Relaxed structures: RbNiF3

In RbNiF3, one Ni atom in 6 was replaced by Li or Fe. All runs used one cell of 30 atoms, in which the atoms and the lattice relaxed.

RbNiF3 (Pm-3m), spin-polarized, relaxed in r2SCAN:
{"group": "Pm-3m", "cell": {"a": 4.061}, "sites": [["F", "3c", 0, 0.5, 0.5], ["Ni", "1b", 0.5, 0.5, 0.5], ["Rb", "1a", 0, 0, 0]]}

RbNiF3 (Pm-3m), spin-polarized, relaxed in r2SCAN+rVV10:
{"group": "Pm-3m", "cell": {"a": 4.039}, "sites": [["F", "3c", 0, 0.5, 0.5], ["Ni", "1b", 0.5, 0.5, 0.5], ["Rb", "1a", 0, 0, 0]]}

RbNiF3 (Pm-3m), spin-polarized, relaxed in HSE06:
{"group": "Pm-3m", "cell": {"a": 4.093}, "sites": [["F", "3c", 0, 0.5, 0.5], ["Ni", "1b", 0.5, 0.5, 0.5], ["Rb", "1a", 0, 0, 0]]}

Li substituting for Ni in RbNiF3 (Pm-3m), 1 in 6, spin-polarized, relaxed in r2SCAN (doubtful: the run may have ended in a false, metastable or unconverged electronic or spin state):
{"group": "I4/mmm", "cell": {"a": 5.737, "c": 24.381}, "sites": [["F", "4e", 0, 0, 0.0869], ["F", "4e", 0, 0, 0.2493], ["F", "4e", 0, 0, 0.4157], ["F", "8h", 0.2357, 0.2357, 0.5], ["F", "16m", 0.2492, 0.2492, 0.3325], ["Li", "2a", 0, 0, 0], ["Ni", "2b", 0, 0, 0.5], ["Ni", "4e", 0, 0, 0.1663], ["Ni", "4e", 0, 0, 0.3329], ["Rb", "4d", 0, 0.5, 0.25], ["Rb", "8g", 0, 0.5, 0.0821]]}

Li substituting for Ni in RbNiF3 (Pm-3m), 1 in 6, spin-polarized, relaxed in PBEsol (doubtful):
{"group": "I4/mmm", "cell": {"a": 5.714, "c": 24.257}, "sites": [["F", "4e", 0, 0, 0.0855], ["F", "4e", 0, 0, 0.2493], ["F", "4e", 0, 0, 0.414], ["F", "8h", 0.2292, 0.2292, 0.5], ["F", "16m", 0.2492, 0.2492, 0.3325], ["Li", "2a", 0, 0, 0], ["Ni", "2b", 0, 0, 0.5], ["Ni", "4e", 0, 0, 0.1662], ["Ni", "4e", 0, 0, 0.3325], ["Rb", "4d", 0, 0.5, 0.25], ["Rb", "8g", 0, 0.5, 0.0831]]}

Li substituting for Ni in RbNiF3 (Pm-3m), 1 in 6, spin-polarized, relaxed in r2SCAN+rVV10 (doubtful: the run may have ended in a false, metastable or unconverged electronic or spin state):
{"group": "I4/mmm", "cell": {"a": 5.704, "c": 24.233}, "sites": [["F", "4e", 0, 0, 0.0864], ["F", "4e", 0, 0, 0.2493], ["F", "4e", 0, 0, 0.4158], ["F", "8h", 0.2369, 0.2369, 0.5], ["F", "16m", 0.2493, 0.2493, 0.3325], ["Li", "2a", 0, 0, 0], ["Ni", "2b", 0, 0, 0.5], ["Ni", "4e", 0, 0, 0.1661], ["Ni", "4e", 0, 0, 0.333], ["Rb", "4d", 0, 0.5, 0.25], ["Rb", "8g", 0, 0.5, 0.0819]]}

Fe substituting for Ni in RbNiF3 (Pm-3m), 1 in 6, spin-polarized, relaxed in r2SCAN (doubtful: the run may have ended in a false, metastable or unconverged electronic or spin state):
{"group": "I4/mmm", "cell": {"a": 5.756, "c": 24.511}, "sites": [["F", "4e", 0, 0, 0.0858], ["F", "4e", 0, 0, 0.2503], ["F", "4e", 0, 0, 0.4163], ["F", "8h", 0.248, 0.248, 0.5], ["F", "16m", 0.2496, 0.2496, 0.3328], ["Fe", "2a", 0, 0, 0], ["Ni", "2b", 0, 0, 0.5], ["Ni", "4e", 0, 0, 0.1676], ["Ni", "4e", 0, 0, 0.3331], ["Rb", "4d", 0, 0.5, 0.25], ["Rb", "8g", 0, 0.5, 0.0846]]}

Fe substituting for Ni in RbNiF3 (Pm-3m), 1 in 6, spin-polarized, relaxed in PBEsol:
{"group": "I4/mmm", "cell": {"a": 5.73, "c": 24.368}, "sites": [["F", "4e", 0, 0, 0.0839], ["F", "4e", 0, 0, 0.2504], ["F", "4e", 0, 0, 0.4169], ["F", "8h", 0.2476, 0.2476, 0], ["F", "16m", 0.2499, 0.2499, 0.3332], ["Fe", "2a", 0, 0, 0], ["Ni", "2b", 0, 0, 0.5], ["Ni", "4e", 0, 0, 0.1676], ["Ni", "4e", 0, 0, 0.3331], ["Rb", "4d", 0, 0.5, 0.25], ["Rb", "8g", 0, 0.5, 0.0855]]}

Fe substituting for Ni in RbNiF3 (Pm-3m), 1 in 6, spin-polarized, relaxed in r2SCAN+rVV10 (doubtful: the run may have ended in a false, metastable or unconverged electronic or spin state):
{"group": "I4/mmm", "cell": {"a": 5.727, "c": 24.387}, "sites": [["F", "4e", 0, 0, 0.0858], ["F", "4e", 0, 0, 0.2503], ["F", "4e", 0, 0, 0.4163], ["F", "8h", 0.2479, 0.2479, 0.5], ["F", "16m", 0.2496, 0.2496, 0.3328], ["Fe", "2a", 0, 0, 0], ["Ni", "2b", 0, 0, 0.5], ["Ni", "4e", 0, 0, 0.1677], ["Ni", "4e", 0, 0, 0.3331], ["Rb", "4d", 0, 0.5, 0.25], ["Rb", "8g", 0, 0.5, 0.0845]]}
